Relaxed structures: Pm-3m YPt3(110) on P-4m2 Ga2AsP(100) [zincblende (110)]

1 cell of YPt3(110) on 1 of Ga2AsP(100), with [001] along [010]; the film is strained by −3.8% and −4.3% in the plane and +4.8% along its normal. The learned potential PET-MAD placed the film on the substrate, for up to three pairs of terminations. DFT then relaxed up to 6 Å on each side of the interface, with the rest of the substrate held and the rest of the film rigid, and the same atoms of each slab alone.

The interface (6 As, 12 Ga, 6 P, 12 Pt and 4 Y atoms), relaxed in r2SCAN+rVV10:
40
Lattice="3.9122 0 0 0 5.5611 0 0 0 48" pbc="T T F"
As 0 0.17 6.886
Ga 1.956 4.547 7.621
Ga 0.007 1.435 9.008
P 1.962 2.784 9.155
As 0.004 0.038 11.047
Ga 1.96 4.15 11.105
Ga 0 1.439 13.033
P 1.956 2.781 13.033
As 0 0 14.989
Ga 1.956 4.122 14.989
Ga 0 1.439 16.945
P 1.956 2.781 16.945
As 0 0 18.901
Ga 1.956 4.122 18.901
Ga 0 1.439 20.857
P 1.956 2.781 20.857
As 0 0 22.813
Ga 1.956 4.122 22.813
P 1.954 2.764 24.75
Ga 3.91 1.42 24.792
Ga 1.961 4.153 26.644
As 0.001 0.027 26.785
P 1.903 2.956 28.7
Ga 3.889 1.423 28.803
Pt 1.948 1.288 30.399
Pt 1.942 4.27 30.492
Y 3.901 2.875 31.942
Pt 3.901 0.111 32.015
Pt 1.945 1.487 33.484
Pt 1.944 4.264 33.474
Y 3.901 0.092 35.003
Pt 3.901 2.871 34.957
Pt 1.945 1.481 36.504
Pt 1.944 4.27 36.503
Y 3.9 2.877 37.985
Pt 3.901 0.098 38.084
Pt 1.944 1.455 39.629
Pt 1.944 4.296 39.628
Pt 3.904 2.875 40.843
Y 3.895 0.097 41.118

The strained slab of Pm-3m YPt3(110) alone (12 Pt and 4 Y atoms), relaxed in r2SCAN+rVV10:
16
Lattice="3.9122 0 0 0 5.5611 0 0 0 24" pbc="T T F"
Pt 1.942 1.451 6.707
Pt 1.942 4.305 6.707
Y 3.898 2.877 8.078
Pt 3.899 0.097 8.209
Pt 1.943 1.488 9.677
Pt 1.942 4.266 9.676
Pt 3.898 2.877 11.15
Y 3.899 0.096 11.194
Pt 1.943 1.482 12.685
Pt 1.942 4.271 12.684
Y 3.898 2.878 14.166
Pt 3.899 0.099 14.264
Pt 1.942 1.456 15.81
Pt 1.942 4.298 15.809
Pt 3.902 2.876 17.024
Y 3.894 0.099 17.299

The interface (6 As, 12 Ga, 6 P, 12 Pt and 4 Y atoms), relaxed in r2SCAN+rVV10:
40
Lattice="3.9122 0 0 0 5.5611 0 0 0 48" pbc="T T F"
P 1.956 2.947 7.008
Ga 3.911 1.808 7.549
Ga 1.962 4.116 9.075
As 0.005 5.553 9.119
Ga 0.002 1.444 11.09
P 1.958 2.796 11.076
As 0 0 13.037
Ga 1.956 4.122 13.037
Ga 0 1.439 14.993
P 1.956 2.781 14.993
As 0 0 16.949
Ga 1.956 4.122 16.949
Ga 0 1.439 18.905
P 1.956 2.781 18.905
As 0 0 20.861
Ga 1.956 4.122 20.861
Ga 0 1.439 22.818
P 1.956 2.781 22.818
As 3.902 5.544 24.741
Ga 1.95 4.126 24.787
Ga 3.817 1.495 26.602
P 1.894 2.824 26.77
As 0.634 0.252 28.593
Ga 2.061 3.173 29.205
Pt 0.12 1.757 30.343
Pt 0.054 4.376 30.371
Y 2.058 0.319 31.915
Pt 2.071 3.09 31.99
Pt 0.12 1.706 33.436
Pt 0.116 4.49 33.423
Pt 2.064 0.32 34.917
Y 2.069 3.102 34.98
Pt 0.105 1.714 36.468
Pt 0.106 4.486 36.47
Y 2.061 0.321 37.951
Pt 2.062 3.103 38.049
Pt 0.105 1.74 39.593
Pt 0.105 4.46 39.594
Pt 2.065 0.319 40.809
Y 2.057 3.103 41.083

The interface (6 As, 12 Ga, 6 P, 12 Pt and 4 Y atoms), relaxed in r2SCAN+rVV10:
40
Lattice="3.9122 0 0 0 5.5611 0 0 0 48" pbc="T T F"
As 0 0.17 6.624
Ga 1.956 4.547 7.36
Ga 0.007 1.435 8.746
P 1.962 2.784 8.893
As 0.004 0.038 10.786
Ga 1.96 4.15 10.844
Ga 0 1.439 12.771
P 1.956 2.781 12.771
As 0 0 14.727
Ga 1.956 4.122 14.727
Ga 0 1.439 16.683
P 1.956 2.781 16.683
As 0 0 18.639
Ga 1.956 4.122 18.639
Ga 0 1.439 20.596
P 1.956 2.781 20.596
As 0 0 22.552
Ga 1.956 4.122 22.552
Ga 3.911 1.439 24.521
P 1.955 2.778 24.49
Ga 1.954 4.091 26.462
As 3.909 5.556 26.493
P 1.95 2.839 28.468
Ga 0 1.219 28.625
Pt 1.928 4.881 29.578
Y 3.888 3.212 30.875
Pt 3.885 0.487 31.061
Pt 1.931 1.871 32.526
Pt 1.931 4.647 32.504
Pt 3.886 3.249 33.999
Y 3.887 0.469 34.087
Pt 1.93 1.85 35.563
Pt 1.93 4.63 35.563
Y 3.885 3.236 37.047
Pt 3.886 0.451 37.134
Pt 1.929 1.824 38.622
Pt 1.93 4.669 38.633
Pt 3.887 3.297 39.959
Y 3.882 0.46 40.363
Pt 1.933 2.295 41.417

The strained slab of Pm-3m YPt3(110) alone (12 Pt and 4 Y atoms), relaxed in r2SCAN+rVV10:
16
Lattice="3.9122 0 0 0 5.5611 0 0 0 25.6" pbc="T T F"
Pt 1.926 5.083 7.017
Y 3.881 3.268 8.031
Pt 3.882 0.576 8.454
Pt 1.926 4.67 9.745
Pt 1.926 1.955 9.759
Pt 3.882 3.269 11.229
Y 3.882 0.495 11.337
Pt 1.926 1.88 12.798
Pt 1.926 4.661 12.798
Y 3.881 3.267 14.282
Pt 3.882 0.481 14.369
Pt 1.925 1.854 15.858
Pt 1.925 4.7 15.869
Pt 3.883 3.328 17.195
Y 3.878 0.491 17.598
Pt 1.929 2.326 18.652
